Relaxed structures from a DFT study of gaseous SiMe3(StBu); name: (tert-butanethiolato)trimethylsilane

They can include metastable forms and fragments. An ion may have rearranged or come apart. Learned potentials proposed many of the starting structures.

The neutral form of SiMe3(StBu) (7 C, 18 H, 1 S and 1 Si atoms, singlet), relaxed in ωB97X-D3(BJ):
27
pbc="F F F"
Si 0.745 -0.456 -1.31
C -0.889 -1.24 -1.777
H -1.393 -1.715 -0.922
H -1.574 -0.5 -2.216
H -0.705 -2.025 -2.531
C 1.864 -1.752 -0.553
H 1.42 -2.234 0.329
H 2.822 -1.302 -0.249
H 2.076 -2.537 -1.298
C 1.571 0.239 -2.836
H 2.515 0.745 -2.578
H 0.921 0.969 -3.341
H 1.803 -0.57 -3.548
C -2.035 1.009 0.867
C -0.577 0.92 1.326
C -0.288 2.02 2.355
C -0.286 -0.45 1.939
S 0.545 1.289 -0.087
H -2.265 0.246 0.111
H -2.712 0.857 1.726
H -2.246 1.996 0.43
H -0.45 3.018 1.92
H -0.96 1.908 3.223
H 0.753 1.965 2.709
H -0.898 -0.591 2.846
H -0.533 -1.266 1.244
H 0.775 -0.542 2.219

The cation of SiMe3(StBu) (7 C, 18 H, 1 S and 1 Si atoms, charge +1, doublet), relaxed in ωB97X-D3(BJ):
27
pbc="F F F"
Si 1.028 -0.401 -1.317
C -0.45 -1.341 -1.917
H -0.953 -1.926 -1.135
H -1.183 -0.686 -2.411
H -0.084 -2.053 -2.677
C 2.228 -1.356 -0.279
H 1.743 -1.978 0.485
H 2.969 -0.702 0.204
H 2.78 -2.027 -0.96
C 1.832 0.629 -2.626
H 2.638 1.258 -2.219
H 1.109 1.274 -3.148
H 2.281 -0.044 -3.376
C -2.242 0.756 0.565
C -0.883 0.737 1.295
C -0.841 1.798 2.402
C -0.544 -0.653 1.832
S 0.313 1.285 0.033
H -2.296 0.002 -0.232
H -3.017 0.522 1.312
H -2.471 1.747 0.144
H -1.062 2.802 2.01
H -1.604 1.548 3.155
H 0.138 1.82 2.903
H -1.279 -0.907 2.612
H -0.604 -1.425 1.054
H 0.454 -0.678 2.293

The anion of SiMe3(StBu) (7 C, 18 H, 1 S and 1 Si atoms, charge -1, doublet), relaxed in ωB97X-D3(BJ):
27
pbc="F F F"
Si -0.644 -0.035 -1.858
C -2.5 -0.015 -1.447
H -3.024 -0.898 -1.856
H -2.65 0.003 -0.354
H -2.968 0.893 -1.861
C -0.573 -0.216 -3.747
H 0.474 -0.319 -4.077
H -0.985 0.687 -4.228
H -1.142 -1.095 -4.102
C -0.032 -1.71 -1.197
H -0.142 -1.759 -0.101
H 1.037 -1.845 -1.431
H -0.596 -2.551 -1.64
C 1.39 1.93 2.645
C 1.082 0.472 2.486
C 2.077 -0.367 1.745
C -0.362 0.08 2.413
S 0.382 1.58 -1.14
H 0.745 2.407 3.404
H 1.213 2.452 1.681
H 2.444 2.099 2.926
H 3.111 -0.165 2.078
H 1.875 -1.446 1.863
H 2.021 -0.133 0.662
H -0.775 0.385 1.43
H -0.498 -1.011 2.51
H -0.962 0.578 3.195

The neutral form of SiMe2(StBu) (6 C, 15 H, 1 S and 1 Si atoms, doublet), relaxed in ωB97X-D3(BJ):
23
pbc="F F F"
Si -0.629 0.551 -1.532
C 0.898 0.346 -2.612
H 0.601 0.109 -3.647
H 1.462 1.294 -2.623
H 1.568 -0.447 -2.252
C -1.679 1.944 -2.224
H -1.125 2.897 -2.176
H -2.612 2.062 -1.654
H -1.932 1.752 -3.278
C -1.128 -1.238 1.559
C 0.171 -0.453 1.364
C 1.198 -1.296 0.607
C 0.741 -0.02 2.719
S -0.191 1.12 0.472
H -0.931 -2.159 2.134
H -1.564 -1.521 0.589
H -1.87 -0.638 2.106
H 0.787 -1.661 -0.348
H 1.474 -2.179 1.209
H 2.111 -0.718 0.397
H 0.948 -0.908 3.338
H 0.026 0.619 3.261
H 1.678 0.543 2.592

The cation of SiMe2(StBu) (6 C, 15 H, 1 S and 1 Si atoms, charge +1, singlet), relaxed in ωB97X-D3(BJ):
23
pbc="F F F"
Si -0.642 1.687 -0.113
C -1.346 3.15 -0.954
H -2.333 3.382 -0.518
H -0.699 4.026 -0.777
H -1.458 2.993 -2.035
C -0.261 1.821 1.674
H 0.721 2.318 1.779
H -1.011 2.475 2.149
H -0.222 0.86 2.2
C 1.699 -0.908 0.278
C 0.383 -1.332 -0.372
C -0.643 -1.841 0.638
C 0.63 -2.375 -1.469
S -0.345 0.103 -1.327
H 2.402 -0.504 -0.465
H 2.166 -1.792 0.741
H 1.552 -0.161 1.072
H -0.855 -1.104 1.427
H -0.244 -2.744 1.125
H -1.59 -2.109 0.148
H 1.343 -2.008 -2.222
H -0.304 -2.66 -1.974
H 1.057 -3.278 -1.005

The anion of SiMe2(StBu) (6 C, 15 H, 1 S and 1 Si atoms, charge -1, singlet), relaxed in ωB97X-D3(BJ):
23
pbc="F F F"
Si -1.098 -1.404 0.494
C -1.638 -1.652 2.34
H -2.361 -2.487 2.396
H -0.775 -1.915 2.975
H -2.122 -0.757 2.773
C -2.797 -0.743 -0.178
H -3.223 0.055 0.458
H -2.687 -0.341 -1.2
H -3.526 -1.575 -0.227
C 0.532 0.589 -1.821
C 1.177 0.723 -0.437
C 1.808 2.113 -0.295
C 2.25 -0.356 -0.257
S -0.097 0.581 0.876
H 0.065 -0.404 -1.924
H -0.25 1.353 -1.958
H 1.29 0.707 -2.619
H 2.599 2.261 -1.054
H 1.048 2.9 -0.421
H 2.257 2.234 0.705
H 1.786 -1.354 -0.301
H 3.02 -0.28 -1.049
H 2.742 -0.25 0.724
